Relaxed structures from a DFT study of N2 adsorbed on Ni/Si-terminated NiSi(111)

They can include metastable forms and reference structures, such as a clean host or a free molecule. Learned potentials proposed many of the starting structures, and made any amorphous part.

A slab (N2Ni42Si48), relaxed in rev-vdW-DF2 with the first 51 atoms held:
92
Lattice="12.2077 0 0 -3.6401 9.4845 0 0 0 25" pbc="T T F"
Si 10.925 0.632 6
Si 5.643 3.794 6
Si 0.36 6.955 6
Ni 10.224 2.833 6.214
Ni 4.942 5.995 6.214
Ni -0.341 9.156 6.214
Si 5.426 0.475 6.349
Si 0.144 3.637 6.349
Si 7.069 6.798 6.349
Si 1.746 1.488 6.425
Si 8.671 4.65 6.425
Si 3.389 7.811 6.425
Ni 3.874 2.291 6.56
Ni -1.409 5.453 6.56
Ni 5.516 8.614 6.56
Si 8.455 1.331 6.774
Si 3.172 4.492 6.774
Si -2.11 7.654 6.774
Ni 6.365 2.25 7.511
Ni 1.083 5.412 7.511
Ni 8.008 8.573 7.511
Ni -0.119 1.743 7.78
Ni 6.806 4.905 7.78
Ni 1.523 8.066 7.78
Si 9.998 2.662 8.517
Si 4.716 5.824 8.517
Si -0.567 8.985 8.517
Ni 2.372 1.702 8.731
Ni 9.297 4.863 8.731
Ni 4.015 8.025 8.731
Si 6.102 0.357 8.942
Si 4.499 2.505 8.866
Si 0.82 3.518 8.942
Si -0.783 5.667 8.866
Si 7.745 6.68 8.942
Si 6.142 8.828 8.866
Ni 8.229 1.16 9.077
Ni 2.947 4.321 9.077
Ni -2.336 7.483 9.077
Si 0.603 0.2 9.291
Si 7.528 3.361 9.291
Si 2.246 6.522 9.291
Ni 10.721 1.119 10.028
Ni 5.438 4.28 10.028
Ni 0.156 7.441 10.028
Ni 4.236 0.612 10.296
Ni -1.046 3.773 10.296
Ni 5.879 6.934 10.296
Si 2.147 1.531 11.033
Si 9.072 4.692 11.033
Si 3.789 7.854 11.033
Ni 6.724 0.555 11.226
Ni 1.442 3.717 11.223
Ni 8.367 6.878 11.226
Si 8.86 1.343 11.414
Si 3.578 4.505 11.413
Si -1.705 7.666 11.415
Si 5.171 2.366 11.488
Si -0.112 5.526 11.491
Si 6.814 8.688 11.49
Ni 0.381 0.004 11.573
Ni 7.306 3.166 11.573
Ni 2.023 6.327 11.573
Si -0.318 2.225 11.793
Si 6.607 5.386 11.795
Si 1.324 8.547 11.794
Ni 9.763 3.139 12.545
Ni 4.48 6.3 12.545
Ni -0.804 9.462 12.548
Ni 3.285 2.617 12.854
Ni -1.998 5.778 12.858
Ni 4.927 8.94 12.858
Si 6.555 0.294 13.633
Si 1.27 3.458 13.624
Si 8.196 6.619 13.633
Ni 5.72 2.53 13.716
Ni 0.434 5.692 13.719
Ni 7.36 8.853 13.719
Si 0.926 0.046 13.937
Si 7.854 3.207 13.936
Si 2.57 6.365 13.938
Si 9.495 1.246 14.03
Ni -0.503 1.869 13.985
Si 4.212 4.406 14.03
Ni 6.423 5.03 13.987
Si -1.071 7.567 14.031
Ni 1.141 8.19 13.985
Si 4.202 0.911 14.228
Si -1.084 4.072 14.237
Si 5.84 7.234 14.234
N 2.469 2.166 17.142
N 2.479 3.266 17.188

A slab (N2Ni42Si48), relaxed in rev-vdW-DF2 with the first 51 atoms held:
92
Lattice="12.2077 0 0 -3.6401 9.4845 0 0 0 25" pbc="T T F"
Si 10.925 0.632 6
Si 5.643 3.794 6
Si 0.36 6.955 6
Ni 10.224 2.833 6.214
Ni 4.942 5.995 6.214
Ni -0.341 9.156 6.214
Si 5.426 0.475 6.349
Si 0.144 3.637 6.349
Si 7.069 6.798 6.349
Si 1.746 1.488 6.425
Si 8.671 4.65 6.425
Si 3.389 7.811 6.425
Ni 3.874 2.291 6.56
Ni -1.409 5.453 6.56
Ni 5.516 8.614 6.56
Si 8.455 1.331 6.774
Si 3.172 4.492 6.774
Si -2.11 7.654 6.774
Ni 6.365 2.25 7.511
Ni 1.083 5.412 7.511
Ni 8.008 8.573 7.511
Ni -0.119 1.743 7.78
Ni 6.806 4.905 7.78
Ni 1.523 8.066 7.78
Si 9.998 2.662 8.517
Si 4.716 5.824 8.517
Si -0.567 8.985 8.517
Ni 2.372 1.702 8.731
Ni 9.297 4.863 8.731
Ni 4.015 8.025 8.731
Si 6.102 0.357 8.942
Si 4.499 2.505 8.866
Si 0.82 3.518 8.942
Si -0.783 5.667 8.866
Si 7.745 6.68 8.942
Si 6.142 8.828 8.866
Ni 8.229 1.16 9.077
Ni 2.947 4.321 9.077
Ni -2.336 7.483 9.077
Si 0.603 0.2 9.291
Si 7.528 3.361 9.291
Si 2.246 6.522 9.291
Ni 10.721 1.119 10.028
Ni 5.438 4.28 10.028
Ni 0.156 7.441 10.028
Ni 4.236 0.612 10.296
Ni -1.046 3.773 10.296
Ni 5.879 6.934 10.296
Si 2.147 1.531 11.033
Si 9.072 4.692 11.033
Si 3.789 7.854 11.033
Ni 6.724 0.561 11.22
Ni 1.442 3.721 11.222
Ni 8.36 6.873 11.233
Si 8.864 1.359 11.391
Si 3.578 4.516 11.407
Si -1.705 7.667 11.415
Si 5.161 2.368 11.462
Ni 7.301 3.155 11.544
Si -0.113 5.528 11.492
Si 6.82 8.697 11.466
Ni 0.387 0.006 11.582
Ni 2.024 6.33 11.577
Si -0.312 2.227 11.795
Si 1.326 8.547 11.791
Si 6.598 5.378 11.881
Ni 9.775 3.143 12.527
Ni -0.792 9.465 12.536
Ni 4.48 6.305 12.594
Ni 3.28 2.603 12.84
Ni 4.917 8.98 12.811
Ni -1.999 5.779 12.859
Si 6.542 0.297 13.621
Si 1.269 3.478 13.621
Si 8.219 6.666 13.611
Ni 5.711 2.52 13.683
Ni 0.421 5.703 13.724
Ni 7.384 8.89 13.697
Si 0.961 0.075 13.948
Si 7.848 3.162 13.858
Si 9.516 1.257 14.024
Ni -0.487 1.886 13.994
Si 4.169 4.38 13.975
Si 2.545 6.381 13.954
Si -1.077 7.586 14.037
Ni 1.136 8.203 13.985
Si -1.097 4.082 14.247
Ni 6.414 5.087 14.202
Si 5.819 7.372 14.161
Si 4.181 0.917 14.253
N 6.573 5.069 16.089
N 6.71 5.038 17.194

A slab (N2Ni42Si48), relaxed in rev-vdW-DF2 with the first 51 atoms held:
92
Lattice="12.2077 0 0 -3.6401 9.4845 0 0 0 25" pbc="T T F"
Si 10.925 0.632 6
Si 5.643 3.794 6
Si 0.36 6.955 6
Ni 10.224 2.833 6.214
Ni 4.942 5.995 6.214
Ni -0.341 9.156 6.214
Si 5.426 0.475 6.349
Si 0.144 3.637 6.349
Si 7.069 6.798 6.349
Si 1.746 1.488 6.425
Si 8.671 4.65 6.425
Si 3.389 7.811 6.425
Ni 3.874 2.291 6.56
Ni -1.409 5.453 6.56
Ni 5.516 8.614 6.56
Si 8.455 1.331 6.774
Si 3.172 4.492 6.774
Si -2.11 7.654 6.774
Ni 6.365 2.25 7.511
Ni 1.083 5.412 7.511
Ni 8.008 8.573 7.511
Ni -0.119 1.743 7.78
Ni 6.806 4.905 7.78
Ni 1.523 8.066 7.78
Si 9.998 2.662 8.517
Si 4.716 5.824 8.517
Si -0.567 8.985 8.517
Ni 2.372 1.702 8.731
Ni 9.297 4.863 8.731
Ni 4.015 8.025 8.731
Si 6.102 0.357 8.942
Si 4.499 2.505 8.866
Si 0.82 3.518 8.942
Si -0.783 5.667 8.866
Si 7.745 6.68 8.942
Si 6.142 8.828 8.866
Ni 8.229 1.16 9.077
Ni 2.947 4.321 9.077
Ni -2.336 7.483 9.077
Si 0.603 0.2 9.291
Si 7.528 3.361 9.291
Si 2.246 6.522 9.291
Ni 10.721 1.119 10.028
Ni 5.438 4.28 10.028
Ni 0.156 7.441 10.028
Ni 4.236 0.612 10.296
Ni -1.046 3.773 10.296
Ni 5.879 6.934 10.296
Si 2.147 1.531 11.033
Si 9.072 4.692 11.033
Si 3.789 7.854 11.033
Ni 6.724 0.555 11.226
Ni 1.441 3.717 11.226
Ni 8.367 6.878 11.223
Si 8.861 1.343 11.415
Si 3.578 4.505 11.414
Si -1.704 7.667 11.414
Si 5.171 2.365 11.49
Si -0.112 5.527 11.488
Si 6.813 8.688 11.491
Ni 0.381 0.004 11.573
Ni 7.306 3.166 11.572
Ni 2.024 6.327 11.573
Si -0.318 2.224 11.794
Si 6.607 5.386 11.793
Si 1.324 8.548 11.795
Ni 9.761 3.139 12.548
Ni 4.481 6.301 12.545
Ni -0.803 9.462 12.546
Ni 3.284 2.617 12.858
Ni -1.998 5.779 12.855
Ni 4.926 8.939 12.858
Si 6.553 0.296 13.633
Si 1.272 3.455 13.633
Si 8.195 6.62 13.623
Ni 5.717 2.53 13.719
Ni 0.437 5.692 13.716
Ni 7.359 8.853 13.72
Si 0.927 0.042 13.938
Si 7.851 3.207 13.937
Si 2.571 6.369 13.936
Si 9.494 1.244 14.032
Ni -0.502 1.867 13.986
Si 4.212 4.408 14.03
Ni 6.422 5.03 13.985
Si -1.071 7.568 14.031
Ni 1.141 8.191 13.987
Si 4.198 0.911 14.234
Si -1.081 4.072 14.228
Si 5.841 7.233 14.237
N 9.339 5.3 17.122
N 9.377 6.398 17.211

A slab (N2Ni42Si48), relaxed in rev-vdW-DF2 with the first 51 atoms held:
92
Lattice="12.2077 0 0 -3.6401 9.4845 0 0 0 25" pbc="T T F"
Si 10.925 0.632 6
Si 5.643 3.794 6
Si 0.36 6.955 6
Ni 10.224 2.833 6.214
Ni 4.942 5.995 6.214
Ni -0.341 9.156 6.214
Si 5.426 0.475 6.349
Si 0.144 3.637 6.349
Si 7.069 6.798 6.349
Si 1.746 1.488 6.425
Si 8.671 4.65 6.425
Si 3.389 7.811 6.425
Ni 3.874 2.291 6.56
Ni -1.409 5.453 6.56
Ni 5.516 8.614 6.56
Si 8.455 1.331 6.774
Si 3.172 4.492 6.774
Si -2.11 7.654 6.774
Ni 6.365 2.25 7.511
Ni 1.083 5.412 7.511
Ni 8.008 8.573 7.511
Ni -0.119 1.743 7.78
Ni 6.806 4.905 7.78
Ni 1.523 8.066 7.78
Si 9.998 2.662 8.517
Si 4.716 5.824 8.517
Si -0.567 8.985 8.517
Ni 2.372 1.702 8.731
Ni 9.297 4.863 8.731
Ni 4.015 8.025 8.731
Si 6.102 0.357 8.942
Si 4.499 2.505 8.866
Si 0.82 3.518 8.942
Si -0.783 5.667 8.866
Si 7.745 6.68 8.942
Si 6.142 8.828 8.866
Ni 8.229 1.16 9.077
Ni 2.947 4.321 9.077
Ni -2.336 7.483 9.077
Si 0.603 0.2 9.291
Si 7.528 3.361 9.291
Si 2.246 6.522 9.291
Ni 10.721 1.119 10.028
Ni 5.438 4.28 10.028
Ni 0.156 7.441 10.028
Ni 4.236 0.612 10.296
Ni -1.046 3.773 10.296
Ni 5.879 6.934 10.296
Si 2.147 1.531 11.033
Si 9.072 4.692 11.033
Si 3.789 7.854 11.033
Ni 6.724 0.555 11.226
Ni 1.441 3.716 11.226
Ni 8.367 6.878 11.222
Si 8.86 1.344 11.414
Si 3.578 4.505 11.414
Si -1.705 7.667 11.413
Si 5.171 2.365 11.49
Si -0.112 5.527 11.489
Si 6.814 8.687 11.491
Ni 0.381 0.004 11.573
Ni 7.306 3.166 11.573
Ni 2.024 6.328 11.572
Si -0.319 2.225 11.795
Si 6.607 5.387 11.793
Si 1.324 8.548 11.795
Ni 9.763 3.139 12.546
Ni 4.48 6.301 12.546
Ni -0.803 9.462 12.545
Ni 3.284 2.617 12.858
Ni -1.998 5.779 12.856
Ni 4.926 8.94 12.858
Si 6.553 0.296 13.632
Si 1.27 3.458 13.632
Si 8.194 6.621 13.621
Ni 5.717 2.531 13.719
Ni 0.436 5.692 13.715
Ni 7.359 8.854 13.72
Si 0.927 0.044 13.937
Si 7.852 3.208 13.936
Si 2.57 6.369 13.936
Si 9.494 1.246 14.03
Ni -0.502 1.87 13.988
Si 4.212 4.408 14.03
Ni 6.423 5.031 13.985
Si -1.072 7.568 14.031
Ni 1.14 8.192 13.987
Si 4.198 0.912 14.234
Si -1.084 4.075 14.236
Si 5.84 7.235 14.238
N 9.654 6.19 17.102
N 8.599 6.181 17.419

A slab (N2Ni42Si48), relaxed in rev-vdW-DF2 with the first 51 atoms held:
92
Lattice="12.2077 0 0 -3.6401 9.4845 0 0 0 25" pbc="T T F"
Si 10.925 0.632 6
Si 5.643 3.794 6
Si 0.36 6.955 6
Ni 10.224 2.833 6.214
Ni 4.942 5.995 6.214
Ni -0.341 9.156 6.214
Si 5.426 0.475 6.349
Si 0.144 3.637 6.349
Si 7.069 6.798 6.349
Si 1.746 1.488 6.425
Si 8.671 4.65 6.425
Si 3.389 7.811 6.425
Ni 3.874 2.291 6.56
Ni -1.409 5.453 6.56
Ni 5.516 8.614 6.56
Si 8.455 1.331 6.774
Si 3.172 4.492 6.774
Si -2.11 7.654 6.774
Ni 6.365 2.25 7.511
Ni 1.083 5.412 7.511
Ni 8.008 8.573 7.511
Ni -0.119 1.743 7.78
Ni 6.806 4.905 7.78
Ni 1.523 8.066 7.78
Si 9.998 2.662 8.517
Si 4.716 5.824 8.517
Si -0.567 8.985 8.517
Ni 2.372 1.702 8.731
Ni 9.297 4.863 8.731
Ni 4.015 8.025 8.731
Si 6.102 0.357 8.942
Si 4.499 2.505 8.866
Si 0.82 3.518 8.942
Si -0.783 5.667 8.866
Si 7.745 6.68 8.942
Si 6.142 8.828 8.866
Ni 8.229 1.16 9.077
Ni 2.947 4.321 9.077
Ni -2.336 7.483 9.077
Si 0.603 0.2 9.291
Si 7.528 3.361 9.291
Si 2.246 6.522 9.291
Ni 10.721 1.119 10.028
Ni 5.438 4.28 10.028
Ni 0.156 7.441 10.028
Ni 4.236 0.612 10.296
Ni -1.046 3.773 10.296
Ni 5.879 6.934 10.296
Si 2.147 1.531 11.033
Si 9.072 4.692 11.033
Si 3.789 7.854 11.033
Ni 1.45 3.722 11.216
Ni 8.369 6.863 11.217
Ni 6.7 0.555 11.315
Si 8.832 1.346 11.401
Si 3.581 4.499 11.407
Si -1.706 7.652 11.41
Si 5.185 2.369 11.546
Si -0.116 5.523 11.5
Si 6.839 8.688 11.454
Ni 0.384 0.004 11.57
Ni 7.309 3.175 11.584
Ni 2.02 6.324 11.579
Si -0.289 2.229 11.784
Si 6.584 5.392 11.785
Si 1.293 8.527 11.791
Ni 9.783 3.139 12.521
Ni -0.816 9.451 12.511
Ni 4.463 6.285 12.551
Ni 4.961 8.883 12.788
Ni 3.27 2.628 12.859
Ni -2.013 5.785 12.864
Si 1.244 3.464 13.622
Si 8.172 6.645 13.611
Ni 0.395 5.695 13.742
Ni 7.371 8.85 13.71
Ni 5.647 2.552 13.837
Si 3.026 9.42 13.847
Si 9.548 1.168 13.935
Si 7.933 3.56 13.88
Si 0.934 0.043 13.954
Ni -0.504 1.871 13.975
Ni 6.35 5.116 13.988
Si 2.53 6.334 13.956
Ni 1.123 8.187 14.009
Si 4.176 4.421 14.058
Si -1.1 7.587 14.053
Si 4.12 0.879 14.169
Si -1.12 4.059 14.245
Si 5.8 7.291 14.259
N 6.918 1.441 14.792
N 8.18 1.986 14.782
